Relaxed structures: InAs0.375Sb0.625/InSb on InAs0.3125Sb0.6875(001)

Each layer is strained to the substrate's lattice, and an alloy is one quasirandom cell.

Bulk InAs0.375Sb0.625, strained in its (001) plane (InAs0.375Sb0.625), relaxed in r2SCAN+rVV10:
{"group": "Pm", "cell": {"a": 9.035, "b": 9.035, "c": 12.651, "beta": 90.0}, "sites": [["As", "1a", 0.0041, 0, 0.4321], ["As", "1a", 0.496, 0, 0.9425], ["As", "1a", 0.4969, 0, 0.4328], ["As", "1b", 0.4952, 0.5, 0.4333], ["As", "2c", 0.2546, 0.2467, 0.1927], ["In", "1a", 0.2515, 0, 0.3122], ["In", "1a", 0.2618, 0, 0.8174], ["In", "1a", 0.7373, 0, 0.821], ["In", "1a", 0.75, 0, 0.3243], ["In", "1b", 0.2501, 0.5, 0.808], ["In", "1b", 0.2608, 0.5, 0.305], ["In", "1b", 0.7375, 0.5, 0.3167], ["In", "1b", 0.7498, 0.5, 0.8122], ["In", "2c", 0.001, 0.2374, 0.5557], ["In", "2c", 0.0122, 0.2496, 0.0735], ["In", "2c", 0.4892, 0.2387, 0.0651], ["In", "2c", 0.4982, 0.2494, 0.5475], ["Sb", "1a", 0.003, 0, 0.9417], ["Sb", "1b", 0.0028, 0.5, 0.4335], ["Sb", "1b", 0.0037, 0.5, 0.9419], ["Sb", "1b", 0.4964, 0.5, 0.9418], ["Sb", "2c", 0.2535, 0.2457, 0.6829], ["Sb", "2c", 0.7459, 0.2459, 0.6834], ["Sb", "2c", 0.747, 0.2464, 0.1908]]}

A superlattice of the two layers (11 As, 48 In and 37 Sb atoms), relaxed in r2SCAN:
96
Lattice="9.0354 0 0 0 9.0354 0 0 0 39.0061" pbc="T T T"
In 4.409 0.028 0.833
In 4.409 4.49 0.833
In 0.117 4.52 0.873
In 0.117 9.033 0.872
As 2.28 0.015 2.433
Sb 6.764 0.016 2.394
As 2.28 4.503 2.433
Sb 6.764 4.502 2.394
In 2.272 2.259 3.941
In 2.331 6.777 3.883
In 6.681 6.777 4.016
In 6.774 2.259 4.073
As 0.031 2.259 5.466
As 4.493 2.259 5.472
Sb 0.02 6.777 5.528
As 4.477 6.777 5.482
In 4.503 0.006 6.941
In 4.503 4.512 6.941
In 0.008 0.126 7.054
In 0.008 4.392 7.054
Sb 2.293 0.042 8.669
Sb 6.738 0.04 8.675
Sb 2.293 4.476 8.669
Sb 6.738 4.478 8.675
In 2.26 6.777 10.261
In 6.777 6.777 10.311
In 2.365 2.259 10.384
In 6.659 2.259 10.426
Sb 0.024 2.259 11.965
As 4.483 2.259 11.971
Sb 0.033 6.777 11.966
Sb 4.488 6.777 11.961
In 4.426 0.104 13.532
In 4.426 4.414 13.532
In 0.109 0.004 13.643
In 0.109 4.514 13.643
Sb 6.747 0.037 15.144
Sb 6.747 4.481 15.144
As 2.306 0.033 15.151
As 2.306 4.484 15.151
In 2.371 6.777 16.575
In 2.274 2.259 16.684
In 6.64 6.777 16.737
In 6.779 2.259 16.853
As 0.048 2.259 18.225
As 4.483 2.259 18.235
Sb 0.03 6.777 18.181
As 4.462 6.777 18.241
In 4.488 0.008 19.701
In 4.488 4.509 19.701
In 0.03 0.085 19.76
In 0.03 4.433 19.76
Sb 2.275 0.016 21.438
Sb 6.762 0.016 21.378
Sb 2.275 4.502 21.438
Sb 6.762 4.502 21.378
In 6.778 6.777 23.046
In 2.28 2.259 23.12
In 6.756 2.259 23.078
In 2.259 6.777 23.086
Sb 4.528 6.777 24.75
Sb 9.026 6.777 24.749
Sb 4.528 2.259 24.793
Sb 9.025 2.259 24.754
In 4.521 4.529 26.446
In 9.032 4.519 26.433
In 4.521 9.024 26.446
In 9.032 9.034 26.433
Sb 2.256 4.52 28.118
Sb 6.78 4.52 28.118
Sb 2.256 9.033 28.118
Sb 6.78 9.033 28.118
In 2.259 2.259 29.8
In 6.778 2.259 29.79
In 2.259 6.777 29.803
In 6.777 6.777 29.792
Sb 4.526 2.259 31.475
Sb 9.028 2.259 31.475
Sb 4.526 6.777 31.476
Sb 9.028 6.777 31.47
In 9.02 4.522 33.149
In 9.02 9.031 33.149
In 4.535 0 33.156
In 4.535 4.517 33.156
Sb 2.256 4.524 34.797
Sb 2.256 9.03 34.797
Sb 6.782 4.523 34.862
Sb 6.782 9.03 34.862
In 2.239 2.259 36.452
In 6.795 2.259 36.541
In 2.262 6.777 36.473
In 6.777 6.777 36.563
Sb 4.474 2.259 38.139
Sb 0.044 2.259 38.199
Sb 0.045 6.777 38.196
Sb 4.476 6.777 38.195
